Relaxed point defects in ZnSnAs2 (I-42d)

Each is one defect in a periodic cell, named by the atoms that it adds and removes. Nearby atoms may have rearranged, and its site needn't be the most stable one. Unless it was free, the lattice is the bulk crystal's, which may come from another functional.

One Sn vacancy (As32Sn15Zn16), relaxed in r2SCAN:
63
Lattice="-11.7279 0 0 0 -11.7279 0 17.5918 17.5918 11.7649" pbc="T T T"
Sn -2.941 -8.803 0.013
Zn -11.7 -5.887 0.015
As 1.324 1.464 1.449
As -1.322 -7.363 1.497
As -7.195 -7.331 1.472
As -4.544 -4.403 1.463
As 1.346 -4.383 1.454
As -7.229 -1.455 1.473
As -1.342 -1.474 1.457
As -4.535 1.459 1.495
Sn -2.951 -5.881 2.933
Sn 2.918 -5.868 2.932
Zn -0.04 -2.958 2.918
Zn -5.894 -2.941 2.92
Sn -2.924 -0.025 2.958
Sn 2.851 -0.039 2.954
Zn -0.023 2.841 2.978
Zn -5.871 2.931 2.952
As -1.475 -4.294 4.401
As 4.369 -4.256 4.415
As -4.429 -1.618 4.398
As 1.3 -1.571 4.45
As 4.377 1.545 4.405
As -4.383 4.232 4.432
As 1.418 4.26 4.411
As -1.399 1.45 4.51
Zn 3.169 3.19 5.686
Zn -2.92 -2.922 5.844
Zn 2.841 -2.921 5.852
Sn 5.885 0.004 5.895
As 0.105 0.052 5.935
Zn -2.845 2.945 5.915
Sn -0.054 5.837 5.926
Sn 5.886 5.887 5.884
As 10.205 10.347 7.189
As 7.494 1.466 7.344
As 1.596 7.31 7.347
As 4.25 10.244 7.313
As 10.226 4.303 7.445
As 4.273 4.446 7.415
As 7.508 7.336 7.357
Sn 12.106 2.671 8.552
Sn 11.724 8.832 8.749
Sn 5.901 2.928 8.814
Zn 8.848 5.82 8.808
Sn 5.879 8.788 8.821
Zn 8.892 11.75 8.797
Zn 2.862 5.867 8.905
Zn 3.184 11.511 9.07
As 7.365 10.421 10.249
As 10.349 13.13 10.192
As 7.34 4.538 10.291
As 13.097 4.503 10.27
As 4.394 7.203 10.293
As 10.275 7.23 10.262
As 13.153 10.404 10.308
As 4.42 13.121 10.345
Sn 8.797 8.804 11.747
Zn 11.659 11.781 11.746
Sn 8.842 14.636 11.704
Zn 5.857 5.854 11.755
Zn 11.719 5.874 11.759
Sn 14.597 14.72 11.756
